Relaxed structures from a DFT study of Si (Fd-3m); in tension along [210]

They can include metastable forms, forms that only their symmetry keeps from distorting, and reference structures, such as a clean host or a free molecule. Many lattices were held, and may come from another functional.

The crystal (Si), relaxed in r2SCAN with its tensile strain held at 1% and its other strains free:
{"group": "C2/c", "cell": {"a": 5.44, "b": 5.423, "c": 3.848, "beta": 134.53}, "sites": [["Si", "4e", 0, 0.1255, 0.75]]}

The crystal (Si), relaxed in r2SCAN with its tensile strain held at 2.5% and its other strains free:
{"group": "C2/c", "cell": {"a": 5.442, "b": 5.398, "c": 3.851, "beta": 133.83}, "sites": [["Si", "4e", 0, 0.1262, 0.75]]}

The crystal (Si), relaxed in r2SCAN with its tensile strain held at 5% and its other strains free:
{"group": "C2/c", "cell": {"a": 5.453, "b": 5.355, "c": 3.855, "beta": 132.71}, "sites": [["Si", "4e", 0, 0.1274, 0.75]]}

The crystal (Si), relaxed in r2SCAN with its tensile strain held at 7.5% and its other strains free:
{"group": "C2/c", "cell": {"a": 5.471, "b": 5.314, "c": 3.858, "beta": 131.63}, "sites": [["Si", "4e", 0, 0.1286, 0.75]]}

The crystal (Si), relaxed in r2SCAN with its tensile strain held at 10% and its other strains free:
{"group": "C2/c", "cell": {"a": 5.5, "b": 5.268, "c": 3.862, "beta": 130.61}, "sites": [["Si", "4e", 0, 0.1297, 0.75]]}

The crystal (Si), relaxed in r2SCAN with its tensile strain held at 12.5% and its other strains free:
{"group": "C2/c", "cell": {"a": 5.539, "b": 5.214, "c": 3.863, "beta": 129.64}, "sites": [["Si", "4e", 0, 0.1311, 0.75]]}

The crystal (Si), relaxed in r2SCAN with its tensile strain held at 15% and its other strains free:
{"group": "C2/c", "cell": {"a": 5.585, "b": 5.148, "c": 3.865, "beta": 128.72}, "sites": [["Si", "4e", 0, 0.1326, 0.75]]}

The crystal (Si), relaxed in r2SCAN with its tensile strain held at 17.5% and its other strains free:
{"group": "C2/c", "cell": {"a": 5.641, "b": 5.075, "c": 3.866, "beta": 127.87}, "sites": [["Si", "4e", 0, 0.1343, 0.75]]}

The crystal (Si), relaxed in r2SCAN with its tensile strain held at 20% and its other strains free:
{"group": "C2/c", "cell": {"a": 5.696, "b": 4.991, "c": 3.869, "beta": 127.02}, "sites": [["Si", "4e", 0, 0.1361, 0.75]]}

The crystal (Si), relaxed in r2SCAN with its tensile strain held at 27.5% and its other strains free:
{"group": "C2/c", "cell": {"a": 5.869, "b": 4.617, "c": 3.855, "beta": 124.46}, "sites": [["Si", "4e", 0, 0.1463, 0.75]]}

The crystal (Si), relaxed in r2SCAN with its tensile strain held at 30% and its other strains free:
{"group": "C2/c", "cell": {"a": 5.914, "b": 4.471, "c": 3.84, "beta": 123.47}, "sites": [["Si", "4e", 0, 0.1518, 0.75]]}

The crystal (Si), relaxed in r2SCAN with its tensile strain held at 22.5% and its other strains free:
{"group": "C2/c", "cell": {"a": 5.76, "b": 4.863, "c": 3.865, "beta": 126.2}, "sites": [["Si", "4e", 0, 0.1392, 0.75]]}

The crystal (Si), relaxed in r2SCAN with its tensile strain held at 25% and its other strains free:
{"group": "C2/c", "cell": {"a": 5.815, "b": 4.734, "c": 3.86, "beta": 125.33}, "sites": [["Si", "4e", 0, 0.1426, 0.75]]}

The crystal (Si), relaxed in PBEsol with its tensile strain held at 1% and its other strains free:
{"group": "C2/c", "cell": {"a": 5.436, "b": 5.419, "c": 3.845, "beta": 134.52}, "sites": [["Si", "4e", 0, 0.1255, 0.75]]}

The crystal (Si), relaxed in PBEsol with its tensile strain held at 2.5% and its other strains free:
{"group": "C2/c", "cell": {"a": 5.435, "b": 5.391, "c": 3.847, "beta": 133.82}, "sites": [["Si", "4e", 0, 0.1263, 0.75]]}

The crystal (Si), relaxed in PBEsol with its tensile strain held at 5% and its other strains free:
{"group": "C2/c", "cell": {"a": 5.445, "b": 5.343, "c": 3.85, "beta": 132.69}, "sites": [["Si", "4e", 0, 0.1277, 0.75]]}

The crystal (Si), relaxed in PBEsol with its tensile strain held at 7.5% and its other strains free:
{"group": "C2/c", "cell": {"a": 5.463, "b": 5.292, "c": 3.852, "beta": 131.59}, "sites": [["Si", "4e", 0, 0.1291, 0.75]]}

The crystal (Si), relaxed in PBEsol with its tensile strain held at 10% and its other strains free:
{"group": "C2/c", "cell": {"a": 5.497, "b": 5.224, "c": 3.852, "beta": 130.58}, "sites": [["Si", "4e", 0, 0.131, 0.75]]}

The crystal (Si), relaxed in PBEsol with its tensile strain held at 12.5% and its other strains free:
{"group": "C2/c", "cell": {"a": 5.532, "b": 5.15, "c": 3.849, "beta": 129.56}, "sites": [["Si", "4e", 0, 0.1331, 0.75]]}

The crystal (Si), relaxed in PBEsol with its tensile strain held at 15% and its other strains free:
{"group": "C2/c", "cell": {"a": 5.594, "b": 5.058, "c": 3.852, "beta": 128.74}, "sites": [["Si", "4e", 0, 0.1353, 0.75]]}

The crystal (Si), relaxed in PBEsol with its tensile strain held at 20% and its other strains free:
{"group": "C2/c", "cell": {"a": 5.715, "b": 4.761, "c": 3.843, "beta": 127.04}, "sites": [["Si", "4e", 0, 0.1432, 0.75]]}

The crystal (Si), relaxed in PBEsol with its tensile strain held at 17.5% and its other strains free:
{"group": "C2/c", "cell": {"a": 5.65, "b": 4.934, "c": 3.851, "beta": 127.88}, "sites": [["Si", "4e", 0, 0.1384, 0.75]]}

The crystal (Si), relaxed in PBEsol with its tensile strain held at 22.5% and its other strains free:
{"group": "C2/c", "cell": {"a": 5.775, "b": 4.56, "c": 3.83, "beta": 126.15}, "sites": [["Si", "4e", 0, 0.1501, 0.75]]}

The crystal (Si), relaxed in RPBE with its tensile strain held at 1% and its other strains free:
{"group": "C2/c", "cell": {"a": 5.498, "b": 5.482, "c": 3.889, "beta": 134.53}, "sites": [["Si", "4e", 0, 0.1255, 0.75]]}

The crystal (Si), relaxed in RPBE with its tensile strain held at 2.5% and its other strains free:
{"group": "C2/c", "cell": {"a": 5.502, "b": 5.456, "c": 3.892, "beta": 133.85}, "sites": [["Si", "4e", 0, 0.1262, 0.75]]}

The crystal (Si), relaxed in RPBE with its tensile strain held at 5% and its other strains free:
{"group": "C2/c", "cell": {"a": 5.511, "b": 5.415, "c": 3.896, "beta": 132.72}, "sites": [["Si", "4e", 0, 0.1273, 0.75]]}

The crystal (Si), relaxed in RPBE with its tensile strain held at 7.5% and its other strains free:
{"group": "C2/c", "cell": {"a": 5.533, "b": 5.374, "c": 3.901, "beta": 131.67}, "sites": [["Si", "4e", 0, 0.1284, 0.75]]}

The crystal (Si), relaxed in RPBE with its tensile strain held at 10% and its other strains free:
{"group": "C2/c", "cell": {"a": 5.558, "b": 5.329, "c": 3.905, "beta": 130.62}, "sites": [["Si", "4e", 0, 0.1296, 0.75]]}

The crystal (Si), relaxed in RPBE with its tensile strain held at 12.5% and its other strains free:
{"group": "C2/c", "cell": {"a": 5.598, "b": 5.28, "c": 3.906, "beta": 129.65}, "sites": [["Si", "4e", 0, 0.1308, 0.75]]}

The crystal (Si), relaxed in RPBE with its tensile strain held at 15% and its other strains free:
{"group": "C2/c", "cell": {"a": 5.639, "b": 5.215, "c": 3.909, "beta": 128.71}, "sites": [["Si", "4e", 0, 0.1323, 0.75]]}

The crystal (Si), relaxed in RPBE with its tensile strain held at 17.5% and its other strains free:
{"group": "C2/c", "cell": {"a": 5.699, "b": 5.145, "c": 3.908, "beta": 127.86}, "sites": [["Si", "4e", 0, 0.1341, 0.75]]}

The crystal (Si), relaxed in RPBE with its tensile strain held at 20% and its other strains free:
{"group": "C2/c", "cell": {"a": 5.748, "b": 5.047, "c": 3.909, "beta": 126.96}, "sites": [["Si", "4e", 0, 0.1361, 0.75]]}

The crystal (Si), relaxed in RPBE with its tensile strain held at 25% and its other strains free:
{"group": "C2/c", "cell": {"a": 5.878, "b": 4.757, "c": 3.903, "beta": 125.35}, "sites": [["Si", "4e", 0, 0.1434, 0.75]]}

The crystal (Si), relaxed in RPBE with its tensile strain held at 27.5% and its other strains free:
{"group": "C2/c", "cell": {"a": 5.918, "b": 4.574, "c": 3.88, "beta": 124.28}, "sites": [["Si", "4e", 0, 0.1503, 0.75]]}

The crystal (Si), relaxed in RPBE with its tensile strain held at 22.5% and its other strains free:
{"group": "C2/c", "cell": {"a": 5.815, "b": 4.906, "c": 3.904, "beta": 126.15}, "sites": [["Si", "4e", 0, 0.1396, 0.75]]}
